Relaxed structures from a DFT study of Mn in place of Ti at the 180° domain wall on (100) in tetragonal BaTiO3

They can include metastable forms and reference structures, such as a clean host or a free molecule. Learned potentials proposed many of the starting structures, and made any amorphous part.

The defect with the wall at one place (Ba36MnO108Ti35, net moment 3 μB), relaxed in r2SCAN+rVV10:
180
Lattice="8.3186 0 0 0 7.8106 0 -0.0004 0 35.1627" pbc="T T T"
Ba 4.145 0.02 0.002
Ba 8.304 0.02 0.002
O 2.065 1.971 0.003
O 6.224 1.972 0.002
Ba 4.145 3.925 0.002
Ba 8.304 3.925 0.002
O 2.065 5.876 0.003
O 6.225 5.877 0.002
O 2.116 0.019 1.957
O 6.276 0.019 1.957
O 0.104 1.972 1.963
Ti 1.934 1.973 1.96
O 4.263 1.972 1.963
Ti 6.093 1.972 1.961
O 2.116 3.924 1.957
O 6.275 3.925 1.957
O 0.104 5.877 1.963
Ti 1.934 5.879 1.96
O 4.263 5.877 1.963
Ti 6.093 5.878 1.96
Ba 4.088 0.02 3.915
Ba 8.247 0.02 3.915
O 2.112 1.972 3.916
O 6.272 1.972 3.915
Ba 4.088 3.924 3.915
Ba 8.247 3.925 3.915
O 2.112 5.877 3.917
O 6.271 5.878 3.916
O 2.111 0.02 5.872
O 6.27 0.019 5.87
O 0.105 1.972 5.871
Ti 1.929 1.971 5.87
O 4.263 1.972 5.871
Ti 6.088 1.971 5.872
O 2.111 3.925 5.872
O 6.27 3.925 5.87
O 0.105 5.877 5.871
Ti 1.929 5.877 5.87
O 4.263 5.878 5.871
Ti 6.088 5.877 5.87
Ba 4.087 0.02 7.826
Ba 8.247 0.019 7.825
O 2.114 1.973 7.826
O 6.273 1.972 7.824
Ba 4.087 3.924 7.826
Ba 8.247 3.925 7.825
O 2.112 5.878 7.828
O 6.272 5.877 7.826
O 2.111 0.02 9.783
O 6.269 0.017 9.779
O 0.105 1.972 9.779
Ti 1.929 1.971 9.779
O 4.265 1.972 9.781
Ti 6.09 1.973 9.783
O 2.111 3.926 9.783
O 6.27 3.924 9.779
O 0.105 5.877 9.781
Ti 1.93 5.877 9.781
O 4.262 5.877 9.782
Ti 6.087 5.879 9.778
Ba 4.088 0.021 11.736
Ba 8.247 0.017 11.736
O 2.113 1.973 11.734
O 6.277 1.97 11.732
Ba 4.088 3.924 11.736
Ba 8.247 3.927 11.736
O 2.108 5.879 11.745
O 6.271 5.875 11.735
O 2.11 0.02 13.69
O 6.271 0.014 13.688
O 0.103 1.972 13.688
Ti 1.923 1.971 13.684
O 4.271 1.972 13.685
Ti 6.098 1.976 13.692
O 2.11 3.927 13.689
O 6.272 3.925 13.688
O 0.104 5.877 13.691
Ti 1.93 5.876 13.698
O 4.262 5.877 13.69
Ti 6.089 5.881 13.685
Ba 4.077 0.023 15.63
O 2.12 1.974 15.636
O 6.278 1.97 15.638
Ba 4.076 3.923 15.63
O 6.263 5.875 15.648
Ba 8.267 3.947 15.66
O 2.106 5.879 15.668
Ba 8.266 7.808 15.66
O 6.251 0.008 17.581
O 0.106 1.973 17.58
Ti 1.934 1.972 17.58
O 4.258 1.972 17.58
Ti 6.086 1.973 17.58
O 6.251 3.934 17.581
O 2.098 3.95 17.581
O 0.199 5.878 17.581
Mn 2.001 5.878 17.58
O 4.205 5.878 17.58
Ti 6.034 5.878 17.58
O 2.098 7.806 17.58
Ba 4.078 0.022 19.53
O 2.119 1.973 19.524
O 6.277 1.971 19.522
Ba 4.078 3.922 19.53
Ba 8.267 3.947 19.501
O 2.105 5.878 19.494
O 6.262 5.877 19.513
Ba 8.267 7.808 19.501
O 2.116 0.018 21.475
O 6.278 0.016 21.477
O 0.102 1.972 21.47
Ti 1.927 1.973 21.476
O 4.27 1.972 21.473
Ti 6.102 1.972 21.468
O 2.116 3.925 21.475
O 6.277 3.927 21.477
O 0.104 5.877 21.469
Ti 1.935 5.878 21.462
O 4.261 5.878 21.469
Ti 6.094 5.878 21.475
Ba 4.145 0.022 23.428
Ba 8.304 0.018 23.427
O 2.064 1.971 23.43
O 6.229 1.972 23.432
Ba 4.146 3.924 23.428
Ba 8.304 3.927 23.427
O 2.063 5.877 23.419
O 6.223 5.877 23.429
O 2.014 0.018 25.381
O 6.174 0.018 25.384
Ti 2.195 1.974 25.388
O 4.026 1.972 25.389
Ti 6.358 1.974 25.384
O 8.188 1.972 25.39
O 2.014 3.925 25.381
O 6.174 3.924 25.384
Ti 2.195 5.879 25.384
O 4.025 5.877 25.387
Ti 6.356 5.879 25.388
O 8.186 5.878 25.389
Ba 0.042 0.021 27.341
Ba 4.201 0.021 27.34
O 2.018 1.971 27.341
O 6.177 1.971 27.343
Ba 0.042 3.926 27.341
Ba 4.201 3.925 27.34
O 2.018 5.877 27.339
O 6.177 5.876 27.342
O 2.019 0.018 29.296
O 6.179 0.017 29.297
Ti 2.201 1.974 29.297
O 4.025 1.972 29.297
Ti 6.361 1.975 29.295
O 8.185 1.972 29.297
O 2.019 3.924 29.296
O 6.179 3.923 29.297
Ti 2.201 5.88 29.296
O 4.025 5.877 29.296
Ti 6.36 5.88 29.297
O 8.185 5.877 29.297
Ba 0.042 0.021 31.252
Ba 4.201 0.021 31.252
O 2.018 1.971 31.252
O 6.177 1.971 31.252
Ba 0.042 3.926 31.252
Ba 4.202 3.926 31.252
O 2.018 5.876 31.251
O 6.177 5.876 31.252
O 2.014 0.018 33.211
O 6.173 0.019 33.211
Ti 2.196 1.974 33.207
O 4.026 1.972 33.205
Ti 6.355 1.973 33.206
O 8.186 1.972 33.205
O 2.014 3.924 33.211
O 6.173 3.924 33.211
Ti 2.196 5.879 33.206
O 4.026 5.877 33.205
Ti 6.355 5.879 33.207
O 8.186 5.878 33.205
